Relaxed surfaces of Ba7In4Zn2Sn6Br2 (R-3m)

Miller indices refer to the conventional cell with roughly a = 4.8 Å, c = 104.5 Å. A slab's termination, or an adsorbate's site, needn't be the most stable one. Unless it was free, the lattice is the bulk crystal's, which may come from another functional.

A (1 0 -1 13) slab (21 Ba, 6 Br, 12 In, 18 Sn and 6 Zn atoms), relaxed in r2SCAN+rVV10 with the first 21 atoms held:
63
Lattice="4.86 0 0 -2.43 39.2017 0 0 0 26.2847" pbc="T T F"
Ba 2.43 11.501 11.626
In 0 8.13 11.813
Zn 0 14.218 11.782
Br 0 37.966 11.98
Ba 2.43 28.22 12.348
Sn 0 25.154 12.374
Ba 0 0.719 12.538
Sn 2.43 3.39 12.719
In 0 30.542 12.712
Sn 2.43 14.906 13.006
Ba 0 17.662 13.142
Sn 2.43 20.418 13.279
In 0 4.781 13.573
Sn 2.43 31.934 13.566
Ba 0 34.604 13.747
Ba 2.43 7.103 13.937
Sn 0 10.169 13.91
Br 2.43 36.558 14.305
Zn 0 21.105 14.502
In 0 27.194 14.472
Ba 2.43 23.822 14.659
In 2.43 6.755 7.575
Br 2.43 35.694 7.886
Ba 0 9.586 8.083
Ba 0 26.137 8.322
Zn 2.43 12.292 8.443
Sn 2.43 23.474 8.477
In 2.43 28.703 8.724
Sn 0 1.281 8.821
Ba 0 37.6 8.806
Sn 0 13.051 9.273
Ba 2.43 15.875 9.36
Sn 0 18.373 9.801
Sn 0 29.847 9.868
Ba 2.43 32.596 9.901
In 2.43 2.189 9.99
Ba 0 4.969 10.001
Sn 2.43 7.961 10.21
Br 0 34.565 10.536
Ba 0 21.822 10.816
In 2.43 24.911 10.835
Zn 2.43 19.095 10.858
In 2.43 10.412 15.45
Zn 2.43 16.228 15.427
Ba 0 13.501 15.469
Br 0 0.758 15.748
Sn 2.43 27.362 16.075
Ba 0 30.354 16.284
In 2.43 33.134 16.295
Ba 2.43 2.727 16.384
Sn 0 5.477 16.416
Sn 0 16.95 16.484
Ba 2.43 19.449 16.925
Sn 0 22.272 17.012
Sn 0 34.042 17.463
Ba 2.43 36.925 17.479
In 2.43 6.62 17.56
Sn 2.43 11.849 17.808
Zn 2.43 23.031 17.842
Ba 0 9.186 17.963
Ba 0 25.738 18.202
Br 0 38.831 18.399
In 2.43 28.568 18.71
